Relaxed structures from a DFT study of O at the coincidence interface of Cu(111) with Ru(0001)

They can include metastable forms and reference structures, such as a clean host or a free molecule. Learned potentials proposed many of the starting structures, and made any amorphous part.

A slab (Cu91ORu48), relaxed in r2SCAN with the first 25 atoms held:
140
Lattice="8.8487 2.1895 0 -6.3205 6.5684 0 0 0 34.05" pbc="T T F"
Ru 1.866 1.82 12.896
Ru -0.639 2.51 12.896
Ru 6.286 2.876 12.884
Ru 3.737 3.631 12.874
Ru 1.248 4.398 12.884
Ru -1.245 5.075 12.879
Ru 5.706 5.415 12.874
Ru -3.764 5.81 12.884
Ru 3.176 6.228 12.874
Ru -6.305 6.564 12.896
Ru 0.625 6.947 12.879
Ru -1.93 7.631 12.879
Cu 0.414 1.442 15.114
Cu 5.542 1.466 15.132
Cu 0.399 5.747 15.132
Cu -2.17 5.871 15.132
Cu 3.009 1.429 15.15
Cu 1.751 3.516 15.176
Cu -0.872 3.696 15.15
Cu 6.798 3.752 15.176
Cu -4.779 5.815 15.176
Cu 1.633 7.959 15.15
Cu 4.342 3.646 15.269
Cu -3.458 3.742 15.269
Cu 2.887 5.697 15.269
O 0.625 6.917 5.252
Ru 5.838 1.499 6.428
Ru 0.179 5.385 6.429
Ru 2.172 7.302 6.43
Ru -1.05 1.127 6.528
Ru 3.375 2.177 6.508
Ru 0.821 2.918 6.506
Ru -1.683 3.638 6.509
Ru 5.255 3.982 6.509
Ru 2.763 4.693 6.528
Ru -2.378 6.177 6.524
Ru 4.612 6.562 6.512
Ru -4.862 6.906 6.509
Ru 1.885 1.809 8.618
Ru -0.641 2.54 8.62
Ru 6.303 2.893 8.591
Ru 3.783 3.634 8.611
Ru 1.244 4.371 8.589
Ru -1.259 5.09 8.585
Ru 5.677 5.456 8.612
Ru -3.804 5.821 8.614
Ru 3.147 6.201 8.588
Ru -1.897 7.656 8.585
Ru 2.52 8.729 8.597
Ru 0.625 6.919 8.655
Ru 3.363 2.17 10.768
Ru 0.836 2.912 10.775
Ru 7.785 3.263 10.796
Ru -1.69 3.635 10.768
Ru 5.258 3.989 10.781
Ru 2.729 4.736 10.803
Ru 0.202 5.461 10.759
Ru -2.317 6.186 10.767
Ru 4.633 6.55 10.781
Ru -4.851 6.917 10.774
Ru 2.101 7.285 10.781
Ru -0.433 8.008 10.759
Cu 1.688 0.73 17.214
Cu 0.4 2.891 17.215
Cu 8.023 2.884 17.214
Cu -0.87 5.097 17.232
Cu 0.427 7.25 17.231
Cu -2.087 7.297 17.23
Cu -2.115 2.917 17.26
Cu 2.968 2.895 17.259
Cu 5.528 2.889 17.271
Cu 1.651 5.048 17.273
Cu -3.387 5.136 17.272
Cu 4.213 5.088 17.316
Cu 2.937 7.261 17.26
Cu -0.842 2.156 19.302
Cu 1.683 2.172 19.302
Cu 4.227 2.17 19.317
Cu 6.763 2.152 19.311
Cu 0.405 4.346 19.312
Cu 5.488 4.349 19.335
Cu -2.111 4.359 19.319
Cu 2.947 4.351 19.336
Cu -5.886 6.546 19.302
Cu -0.839 6.544 19.306
Cu 1.69 6.534 19.318
Cu -3.365 6.566 19.312
Cu 4.219 6.552 19.335
Cu 0.428 1.429 21.372
Cu 2.956 1.436 21.379
Cu 5.488 1.429 21.378
Cu -3.364 3.618 21.39
Cu -0.841 3.614 21.379
Cu 1.686 3.618 21.383
Cu 4.22 3.619 21.39
Cu 6.752 3.614 21.381
Cu -4.625 5.814 21.383
Cu -2.101 5.811 21.378
Cu 0.426 5.807 21.378
Cu 2.957 5.809 21.39
Cu 1.699 7.995 21.378
Cu 1.693 0.701 23.444
Cu -2.1 2.887 23.448
Cu 0.427 2.887 23.444
Cu 2.955 2.889 23.448
Cu 5.486 2.888 23.447
Cu 8.014 2.887 23.443
Cu -3.363 5.079 23.447
Cu -0.837 5.077 23.443
Cu 1.691 5.078 23.447
Cu -2.099 7.269 23.443
Cu 0.43 7.267 23.444
Cu 2.958 7.268 23.448
Cu 4.221 5.078 23.453
Cu -0.835 2.151 25.503
Cu 1.692 2.152 25.504
Cu 4.221 2.152 25.504
Cu 6.75 2.151 25.503
Cu -2.099 4.341 25.504
Cu 0.428 4.341 25.502
Cu 2.956 4.341 25.507
Cu 5.486 4.34 25.507
Cu -5.891 6.531 25.503
Cu -3.364 6.532 25.503
Cu -0.835 6.53 25.501
Cu 1.693 6.53 25.504
Cu 4.222 6.531 25.507
Cu 0.43 1.42 27.546
Cu 2.959 1.42 27.545
Cu 5.487 1.42 27.545
Cu -3.361 3.61 27.548
Cu -0.834 3.609 27.546
Cu 1.694 3.61 27.546
Cu 4.223 3.609 27.548
Cu 6.751 3.609 27.547
Cu -4.625 5.8 27.547
Cu -2.097 5.8 27.545
Cu 0.43 5.799 27.545
Cu 2.959 5.799 27.548
Cu 1.695 7.988 27.546

A slab (Cu91ORu48), relaxed in r2SCAN with the first 25 atoms held:
140
Lattice="8.8487 2.1895 0 -6.3205 6.5684 0 0 0 34.05" pbc="T T F"
Ru 1.866 1.82 12.896
Ru -0.639 2.51 12.896
Ru 6.286 2.876 12.884
Ru 3.737 3.631 12.874
Ru 1.248 4.398 12.884
Ru -1.245 5.075 12.879
Ru 5.706 5.415 12.874
Ru -3.764 5.81 12.884
Ru 3.176 6.228 12.874
Ru -6.305 6.564 12.896
Ru 0.625 6.947 12.879
Ru -1.93 7.631 12.879
Cu 0.414 1.442 15.114
Cu 5.542 1.466 15.132
Cu 0.399 5.747 15.132
Cu -2.17 5.871 15.132
Cu 3.009 1.429 15.15
Cu 1.751 3.516 15.176
Cu -0.872 3.696 15.15
Cu 6.798 3.752 15.176
Cu -4.779 5.815 15.176
Cu 1.633 7.959 15.15
Cu 4.342 3.646 15.269
Cu -3.458 3.742 15.269
Cu 2.887 5.697 15.269
O 1.042 8.38 5.105
Ru 7.794 3.273 6.412
Ru 2.106 7.282 6.414
Ru -0.434 8.009 6.414
Ru 3.382 2.177 6.522
Ru 0.822 2.886 6.523
Ru -1.694 3.612 6.521
Ru 5.224 4.037 6.508
Ru 2.724 4.747 6.523
Ru 0.19 5.406 6.504
Ru -2.307 6.199 6.52
Ru 4.611 6.563 6.525
Ru -4.799 6.934 6.509
Ru 1.885 1.81 8.612
Ru -0.638 2.544 8.638
Ru 6.314 2.903 8.598
Ru 3.786 3.632 8.603
Ru 1.261 4.367 8.605
Ru -1.27 5.094 8.598
Ru 5.685 5.454 8.604
Ru -3.802 5.819 8.606
Ru 3.161 6.184 8.631
Ru 0.629 6.92 8.591
Ru -1.912 7.648 8.625
Ru 2.524 8.744 8.603
Ru -0.432 8.007 10.742
Ru 3.363 2.175 10.783
Ru 0.837 2.908 10.788
Ru 7.787 3.265 10.769
Ru -1.692 3.632 10.784
Ru 5.258 3.99 10.788
Ru 2.728 4.734 10.795
Ru 0.204 5.465 10.754
Ru -2.315 6.183 10.761
Ru 4.64 6.552 10.794
Ru -4.846 6.917 10.782
Ru 2.103 7.284 10.763
Cu 1.677 0.725 17.213
Cu 0.389 2.886 17.213
Cu 8.011 2.879 17.213
Cu -0.882 5.091 17.229
Cu 0.416 7.245 17.229
Cu -2.098 7.292 17.229
Cu -2.126 2.912 17.258
Cu 2.958 2.89 17.258
Cu 5.516 2.884 17.271
Cu 1.64 5.044 17.269
Cu -3.399 5.132 17.272
Cu 4.202 5.083 17.315
Cu 2.925 7.256 17.258
Cu -0.863 2.147 19.299
Cu 6.742 2.142 19.31
Cu 1.662 2.163 19.299
Cu 4.205 2.161 19.316
Cu -2.133 4.35 19.316
Cu 0.384 4.337 19.308
Cu 2.925 4.342 19.332
Cu 5.467 4.34 19.333
Cu -5.907 6.536 19.299
Cu -0.86 6.534 19.304
Cu 1.668 6.524 19.315
Cu 4.197 6.543 19.333
Cu -3.386 6.557 19.311
Cu 0.397 1.416 21.37
Cu 2.924 1.423 21.376
Cu 5.457 1.416 21.375
Cu -3.395 3.606 21.387
Cu -0.872 3.602 21.375
Cu 1.655 3.605 21.378
Cu 4.189 3.606 21.387
Cu 6.721 3.601 21.379
Cu -4.656 5.801 21.38
Cu -2.132 5.799 21.376
Cu 0.395 5.793 21.375
Cu 2.925 5.795 21.387
Cu 1.668 7.982 21.375
Cu 1.655 0.684 23.441
Cu -2.137 2.87 23.444
Cu 0.39 2.871 23.44
Cu 2.918 2.873 23.444
Cu 5.449 2.871 23.443
Cu 7.978 2.87 23.44
Cu -3.4 5.063 23.444
Cu -0.874 5.06 23.439
Cu 1.654 5.061 23.443
Cu 4.184 5.062 23.448
Cu -2.137 7.252 23.439
Cu 0.392 7.25 23.439
Cu 2.921 7.252 23.444
Cu -0.878 2.131 25.499
Cu 1.65 2.133 25.499
Cu 4.179 2.132 25.499
Cu 6.708 2.132 25.498
Cu -2.142 4.322 25.5
Cu 0.386 4.321 25.498
Cu 2.914 4.322 25.502
Cu 5.443 4.321 25.502
Cu -5.933 6.512 25.5
Cu -3.406 6.512 25.499
Cu -0.878 6.511 25.497
Cu 1.651 6.511 25.499
Cu 4.179 6.512 25.503
Cu 0.385 1.398 27.542
Cu 2.913 1.399 27.541
Cu 5.442 1.398 27.541
Cu -3.406 3.588 27.543
Cu -0.879 3.588 27.541
Cu 1.649 3.588 27.542
Cu 4.178 3.588 27.543
Cu 6.706 3.587 27.542
Cu -4.67 5.778 27.542
Cu -2.142 5.778 27.54
Cu 0.385 5.777 27.54
Cu 2.913 5.778 27.543
Cu 1.65 7.967 27.541

A slab (Cu91ORu48), relaxed in r2SCAN with the first 25 atoms held:
140
Lattice="8.8487 2.1895 0 -6.3205 6.5684 0 0 0 34.05" pbc="T T F"
Ru 1.866 1.82 12.896
Ru -0.639 2.51 12.896
Ru 6.286 2.876 12.884
Ru 3.737 3.631 12.874
Ru 1.248 4.398 12.884
Ru -1.245 5.075 12.879
Ru 5.706 5.415 12.874
Ru -3.764 5.81 12.884
Ru 3.176 6.228 12.874
Ru -6.305 6.564 12.896
Ru 0.625 6.947 12.879
Ru -1.93 7.631 12.879
Cu 0.414 1.442 15.114
Cu 5.542 1.466 15.132
Cu 0.399 5.747 15.132
Cu -2.17 5.871 15.132
Cu 3.009 1.429 15.15
Cu 1.751 3.516 15.176
Cu -0.872 3.696 15.15
Cu 6.798 3.752 15.176
Cu -4.779 5.815 15.176
Cu 1.633 7.959 15.15
Cu 4.342 3.646 15.269
Cu -3.458 3.742 15.269
Cu 2.887 5.697 15.269
Ru 3.356 2.173 6.508
Ru 0.828 2.9 6.508
Ru 7.785 3.262 6.508
Ru -1.699 3.626 6.508
Ru 5.254 3.994 6.51
Ru 2.726 4.726 6.51
Ru 0.198 5.454 6.504
Ru -2.33 6.185 6.505
Ru 4.624 6.549 6.511
Ru -4.857 6.917 6.508
Ru 2.098 7.279 6.507
Ru -0.433 8.009 6.505
Ru 1.884 1.807 8.612
Ru -0.643 2.534 8.613
Ru 6.309 2.902 8.607
Ru 3.78 3.632 8.605
Ru 1.255 4.361 8.606
Ru -1.275 5.087 8.599
Ru 5.677 5.452 8.604
Ru -3.803 5.818 8.606
Ru 3.152 6.185 8.604
Ru 0.624 6.916 8.599
Ru -1.909 7.646 8.599
Ru 2.519 8.74 8.612
Ru 3.361 2.171 10.775
Ru 0.832 2.906 10.78
Ru 7.784 3.262 10.782
Ru -1.691 3.63 10.775
Ru 5.255 3.989 10.788
Ru 2.728 4.734 10.788
Ru 0.201 5.462 10.753
Ru -2.319 6.185 10.754
Ru 4.636 6.549 10.787
Ru -4.848 6.915 10.78
Ru 2.099 7.282 10.775
Ru -0.432 8.005 10.753
Cu 1.68 0.73 17.213
Cu 0.391 2.89 17.214
Cu 8.013 2.884 17.211
Cu -0.878 5.096 17.229
Cu 0.418 7.25 17.233
Cu -2.096 7.296 17.228
Cu -2.122 2.917 17.258
Cu 2.96 2.895 17.259
Cu 5.518 2.887 17.27
Cu 1.643 5.048 17.269
Cu -3.397 5.137 17.271
Cu 4.204 5.086 17.315
Cu 2.927 7.262 17.257
Cu -0.857 2.155 19.302
Cu 1.667 2.171 19.3
Cu 4.21 2.167 19.316
Cu 6.748 2.152 19.311
Cu 0.391 4.346 19.309
Cu 5.473 4.348 19.331
Cu -2.127 4.359 19.314
Cu 2.93 4.35 19.334
Cu -5.904 6.546 19.299
Cu -0.857 6.542 19.304
Cu 1.673 6.532 19.316
Cu -3.382 6.565 19.312
Cu 4.2 6.551 19.33
Cu 0.406 1.43 21.375
Cu 2.931 1.436 21.38
Cu 5.466 1.429 21.375
Cu -3.387 3.619 21.38
Cu -0.864 3.617 21.371
Cu 1.664 3.617 21.383
Cu 4.199 3.617 21.383
Cu 6.73 3.615 21.38
Cu -4.651 5.813 21.378
Cu -2.125 5.812 21.377
Cu 0.402 5.808 21.375
Cu 2.933 5.807 21.389
Cu 1.674 7.994 21.376
Cu 1.66 0.693 23.443
Cu -2.126 2.886 23.439
Cu 0.397 2.893 23.444
Cu 2.936 2.886 23.447
Cu 5.462 2.882 23.445
Cu 7.987 2.881 23.441
Cu -3.394 5.076 23.437
Cu -0.863 5.078 23.442
Cu 1.66 5.078 23.444
Cu 4.195 5.074 23.442
Cu -2.123 7.268 23.44
Cu 0.402 7.264 23.447
Cu 2.927 7.265 23.446
Cu -0.866 2.14 25.483
Cu 4.207 2.142 25.524
Cu 6.718 2.142 25.517
Cu 1.662 2.15 25.473
Cu -2.127 4.337 25.487
Cu 2.918 4.344 25.486
Cu 5.452 4.336 25.49
Cu 0.396 4.358 25.523
Cu -5.937 6.519 25.524
Cu -3.387 6.534 25.482
Cu -0.859 6.531 25.516
Cu 1.657 6.533 25.519
Cu 4.191 6.533 25.491
Cu 0.412 1.429 27.523
Cu 2.909 1.425 27.522
Cu -3.394 3.607 27.539
Cu -0.87 3.588 27.525
Cu 1.663 3.589 27.524
Cu 4.174 3.62 27.527
Cu 6.716 3.648 27.516
Cu -4.64 5.804 27.525
Cu -2.165 5.774 27.512
Cu 2.963 5.778 27.516
Cu 5.386 1.461 27.633
Cu 0.395 5.716 27.634
Cu 1.733 8.024 27.633
O 0.397 7.255 28.694

A slab (Cu91ORu48), relaxed in r2SCAN with the first 25 atoms held:
140
Lattice="8.8487 2.1895 0 -6.3205 6.5684 0 0 0 34.05" pbc="T T F"
Ru 1.866 1.82 12.896
Ru -0.639 2.51 12.896
Ru 6.286 2.876 12.884
Ru 3.737 3.631 12.874
Ru 1.248 4.398 12.884
Ru -1.245 5.075 12.879
Ru 5.706 5.415 12.874
Ru -3.764 5.81 12.884
Ru 3.176 6.228 12.874
Ru -6.305 6.564 12.896
Ru 0.625 6.947 12.879
Ru -1.93 7.631 12.879
Cu 0.414 1.442 15.114
Cu 5.542 1.466 15.132
Cu 0.399 5.747 15.132
Cu -2.17 5.871 15.132
Cu 3.009 1.429 15.15
Cu 1.751 3.516 15.176
Cu -0.872 3.696 15.15
Cu 6.798 3.752 15.176
Cu -4.779 5.815 15.176
Cu 1.633 7.959 15.15
Cu 4.342 3.646 15.269
Cu -3.458 3.742 15.269
Cu 2.887 5.697 15.269
Ru 3.356 2.174 6.508
Ru 0.827 2.901 6.508
Ru 7.784 3.264 6.508
Ru -1.7 3.627 6.507
Ru 5.254 3.996 6.51
Ru 2.727 4.727 6.51
Ru 0.198 5.455 6.504
Ru -2.33 6.186 6.504
Ru 4.624 6.551 6.51
Ru -4.857 6.918 6.508
Ru 2.098 7.281 6.507
Ru -0.433 8.01 6.504
Ru 1.884 1.808 8.612
Ru -0.643 2.535 8.612
Ru 6.308 2.903 8.606
Ru 3.78 3.633 8.605
Ru 1.255 4.361 8.605
Ru -1.275 5.088 8.599
Ru 5.677 5.453 8.604
Ru -3.803 5.819 8.606
Ru 3.152 6.186 8.604
Ru 0.623 6.917 8.598
Ru -1.909 7.647 8.599
Ru 2.519 8.741 8.612
Ru 3.361 2.171 10.775
Ru 0.833 2.907 10.78
Ru 7.784 3.262 10.78
Ru -1.691 3.63 10.775
Ru 5.254 3.99 10.788
Ru 2.728 4.735 10.787
Ru 0.201 5.462 10.753
Ru -2.319 6.186 10.753
Ru 4.636 6.55 10.787
Ru -4.848 6.915 10.78
Ru 2.1 7.283 10.775
Ru -0.433 8.005 10.753
Cu 1.682 0.729 17.213
Cu 0.393 2.889 17.212
Cu 8.016 2.882 17.213
Cu -0.878 5.095 17.229
Cu 0.42 7.248 17.229
Cu -2.094 7.296 17.229
Cu -2.122 2.916 17.258
Cu 2.962 2.894 17.257
Cu 5.522 2.887 17.27
Cu 1.644 5.048 17.27
Cu -3.395 5.136 17.272
Cu 4.206 5.087 17.315
Cu 2.93 7.26 17.259
Cu 6.752 2.148 19.308
Cu -0.855 2.153 19.297
Cu 1.67 2.17 19.297
Cu 4.214 2.17 19.314
Cu 0.391 4.344 19.308
Cu 2.933 4.35 19.333
Cu 5.475 4.347 19.333
Cu -2.126 4.357 19.317
Cu -5.898 6.543 19.301
Cu -0.854 6.541 19.303
Cu 1.675 6.531 19.316
Cu 4.205 6.549 19.333
Cu -3.377 6.564 19.311
Cu 0.41 1.427 21.365
Cu 2.938 1.437 21.371
Cu 5.469 1.427 21.373
Cu -3.385 3.617 21.39
Cu -0.861 3.611 21.372
Cu 1.666 3.618 21.375
Cu 4.202 3.62 21.391
Cu 6.734 3.609 21.374
Cu -4.643 5.81 21.382
Cu -2.122 5.809 21.38
Cu 0.405 5.805 21.371
Cu 2.938 5.809 21.39
Cu 1.681 7.992 21.379
Cu 1.673 0.695 23.433
Cu -2.125 2.881 23.437
Cu 0.404 2.882 23.435
Cu 2.93 2.89 23.443
Cu 5.468 2.887 23.441
Cu 7.998 2.882 23.438
Cu -0.862 5.067 23.437
Cu 1.668 5.075 23.437
Cu -2.127 7.267 23.436
Cu 0.408 7.256 23.437
Cu -3.386 5.071 23.454
Cu 4.196 5.075 23.46
Cu 2.939 7.265 23.455
Cu -0.859 2.146 25.483
Cu 1.667 2.148 25.483
Cu 6.73 2.141 25.48
Cu 4.198 2.154 25.481
Cu -2.134 4.328 25.516
Cu 0.402 4.335 25.482
Cu 2.929 4.349 25.519
Cu 5.465 4.351 25.514
Cu -5.905 6.522 25.516
Cu -3.404 6.524 25.51
Cu -0.867 6.524 25.478
Cu 1.679 6.514 25.511
Cu 4.197 6.527 25.526
Cu 0.41 1.429 27.525
Cu 2.931 1.435 27.519
Cu 5.46 1.414 27.525
Cu -0.851 3.59 27.523
Cu 1.65 3.602 27.525
Cu 4.198 3.563 27.523
Cu 6.742 3.593 27.52
Cu -2.091 5.816 27.519
Cu 0.386 5.783 27.517
Cu 1.631 8.001 27.521
Cu -3.332 3.563 27.647
Cu 2.868 5.764 27.646
Cu -4.647 5.862 27.645
O 4.195 6.522 28.731
